Relaxed structures: I4/mcm Ta2B(211) on Pnma TiSi(001)

2 cells of Ta2B(211) on 3 of TiSi(001), with [01-1] along [1-10]; the film is strained by +4.8% and −4.9% in the plane and +0.3% along its normal. The learned potential PET-MAD placed the film on the substrate, for up to three pairs of terminations. DFT then relaxed up to 6 Å on each side of the interface, with the rest of the substrate held and the rest of the film rigid, and the same atoms of each slab alone.

The interface (24 B, 30 Si, 48 Ta and 30 Ti atoms), relaxed in r2SCAN+rVV10:
132
Lattice="3.6269 6.4998 0 -7.2539 6.4998 0 0 0 38.4" pbc="T T F"
Si -4.535 6.716 6.815
Si -0.908 6.716 6.815
Si 2.719 6.716 6.815
Ti 0.904 1.908 6.913
Ti -2.723 8.408 6.913
Ti 0.904 8.408 6.913
Si -0.909 3.554 7.74
Si -4.536 10.054 7.74
Si -0.909 10.054 7.74
Ti -2.722 5.382 7.975
Ti 0.905 5.382 7.975
Ti -2.722 11.882 7.975
Ti -0.908 1.163 9.263
Si -2.721 2.981 9.298
Si 0.906 2.981 9.298
Ti -4.535 7.663 9.263
Ti -0.908 7.663 9.263
Si -2.721 9.481 9.298
Ti -4.534 4.403 10.423
Ti -0.907 4.403 10.423
Si -6.348 6.213 10.374
Si -2.721 6.213 10.374
Si 0.906 6.213 10.374
Ti -4.534 10.903 10.423
Ti 0.907 2.107 11.711
Ti -2.72 8.607 11.711
Ti 0.907 8.607 11.711
Si -4.534 6.786 11.793
Si -0.907 6.786 11.793
Si 2.72 6.786 11.793
Si -0.907 3.536 12.843
Si -4.534 10.036 12.843
Si -0.907 10.036 12.843
Ti -2.718 5.351 12.922
Ti 0.912 5.356 12.921
Ti -2.713 11.846 12.92
Ti -0.886 1.161 14.195
Ti -4.545 7.639 14.211
Ti -0.913 7.655 14.2
Si -2.713 2.959 14.327
Si 0.915 2.976 14.272
Si -2.729 9.454 14.327
Si -6.35 6.2 15.326
Si -2.7 6.24 15.326
Si 0.906 6.28 15.315
Ti -4.54 4.391 15.418
Ti -0.881 4.445 15.375
Ti -4.553 10.892 15.448
Ti 0.976 2.067 16.641
Si -4.549 6.759 16.812
Si 2.749 6.85 16.789
Ti -2.77 8.537 16.808
Ti 0.907 8.588 16.79
Si -0.892 6.8 16.942
Si -0.749 3.396 17.724
Ti -2.757 5.243 17.724
Ti 0.996 5.271 17.678
Si -4.595 9.936 17.938
Si -1.012 9.954 17.857
Ti -2.765 11.842 17.866
B 2.659 5.229 19.436
Ta -4.981 7.497 19.377
Ta -0.721 1.189 19.468
B -0.912 8.721 19.592
Ta 0.381 6.756 19.833
Ta -1.487 4.246 19.852
Ta -3.013 9.839 19.9
Ta -4.332 4.695 20.034
Ta 1.126 3.512 20.143
B -2.958 12.288 20.229
Ta -2.434 6.898 20.27
B 0.695 9.044 20.503
B -0.604 3.102 21.736
B -4.268 6.421 21.683
Ta 2.532 5.334 21.75
Ta -1.085 8.626 21.901
Ta -6.463 7.618 22.028
Ta -2.801 4.394 22.248
Ta -0.379 5.542 22.191
Ta -4.041 8.762 22.161
Ta 1.478 7.845 22.515
Ta -2.177 11.138 22.533
B 1.138 3.572 22.671
B -2.486 6.841 22.736
B -4.174 10.588 23.82
B -0.511 7.339 23.874
Ta -0.741 3.12 24.069
Ta -4.385 6.396 24.083
Ta 3.561 6.513 24.415
Ta 1.113 5.475 24.456
Ta -2.543 8.721 24.457
Ta -0.073 9.741 24.467
Ta -1.877 5.587 24.885
Ta -5.504 8.836 24.885
B 1.662 7.9 25.14
B -1.965 11.15 25.14
B -0.34 1.842 26.052
B -3.967 5.092 26.052
Ta -0.421 7.404 26.311
Ta -4.048 10.654 26.311
Ta 0.257 4.261 26.726
Ta -3.37 7.511 26.726
Ta -2.225 3.25 26.751
Ta -5.852 6.5 26.751
Ta 2.073 6.594 27.154
Ta -1.554 9.844 27.154
B -1.644 5.674 27.412
B -5.271 8.924 27.412
B -0.014 6.106 28.341
B -3.641 9.356 28.341
Ta -0.111 1.902 28.597
Ta -3.738 5.152 28.597
Ta 0.561 8.523 29.023
Ta -3.066 11.773 29.023
Ta 1.694 4.229 29.092
Ta -1.933 7.479 29.092
Ta -1.238 4.343 29.378
Ta -4.865 7.593 29.378
B 2.254 6.674 29.66
B -1.373 9.924 29.66
B 0.313 0.629 30.607
B -3.314 3.879 30.607
Ta 0.189 6.154 30.885
Ta -3.438 9.404 30.885
Ta -1.653 2.047 31.313
Ta -5.28 5.297 31.313
Ta 0.908 2.903 31.389
Ta -2.719 6.153 31.389
Ta 2.743 5.471 31.623
Ta -0.884 8.72 31.623
B -0.976 4.294 31.67
B -4.603 7.544 31.67

The strained slab of I4/mcm Ta2B(211) alone (24 B and 48 Ta atoms), relaxed in r2SCAN+rVV10:
72
Lattice="3.6269 6.4998 0 -7.2539 6.4998 0 0 0 25.6" pbc="T T F"
B 2.623 5.462 6.743
B -1.004 8.712 6.743
Ta -1.383 4.213 6.823
Ta -5.01 7.463 6.823
Ta 0.544 6.691 7.019
Ta -3.083 9.941 7.019
Ta -0.671 1.345 7.095
Ta -4.298 4.595 7.095
Ta 1.228 3.641 7.4
Ta -2.398 6.891 7.4
B 0.661 9.075 7.493
B -2.966 12.325 7.493
B -0.585 3.149 8.873
B -4.212 6.399 8.873
Ta 2.543 5.368 9.047
Ta -1.084 8.618 9.047
Ta -2.78 4.381 9.308
Ta -0.368 5.572 9.324
Ta -6.407 7.631 9.308
Ta -3.994 8.822 9.324
Ta 1.492 7.9 9.67
Ta -2.135 11.15 9.67
B 1.111 3.576 9.853
B -2.516 6.826 9.853
B -0.467 7.361 11.041
B -4.094 10.611 11.041
Ta -0.737 3.156 11.255
Ta -4.364 6.406 11.255
Ta 1.123 5.478 11.624
Ta 3.576 6.526 11.623
Ta -2.503 8.728 11.624
Ta -0.051 9.776 11.623
Ta -1.859 5.609 12.055
Ta -5.486 8.859 12.055
B 1.68 7.923 12.311
B -1.947 11.172 12.311
B -0.321 1.864 13.223
B -3.948 5.114 13.223
Ta -0.403 7.426 13.481
Ta -4.03 10.676 13.481
Ta -2.207 3.273 13.921
Ta 0.275 4.283 13.897
Ta -5.834 6.523 13.921
Ta -3.351 7.533 13.897
Ta 2.092 6.616 14.324
Ta -1.535 9.866 14.324
B -1.626 5.696 14.582
B -5.253 8.946 14.582
B 0.004 6.128 15.511
B -3.623 9.378 15.511
Ta -0.093 1.925 15.768
Ta -3.72 5.175 15.768
Ta 0.579 8.546 16.193
Ta -3.048 11.796 16.193
Ta 1.712 4.251 16.262
Ta -1.915 7.501 16.262
Ta -1.22 4.366 16.549
Ta -4.847 7.616 16.549
B 2.272 6.696 16.831
B -1.355 9.946 16.831
B 0.331 0.652 17.778
B -3.296 3.902 17.778
Ta 0.207 6.177 18.055
Ta -3.419 9.427 18.055
Ta -1.635 2.07 18.484
Ta -5.262 5.32 18.484
Ta 0.926 2.925 18.56
Ta -2.701 6.175 18.56
B -0.958 4.317 18.84
Ta 2.761 5.493 18.794
B -4.585 7.567 18.84
Ta -0.866 8.743 18.794
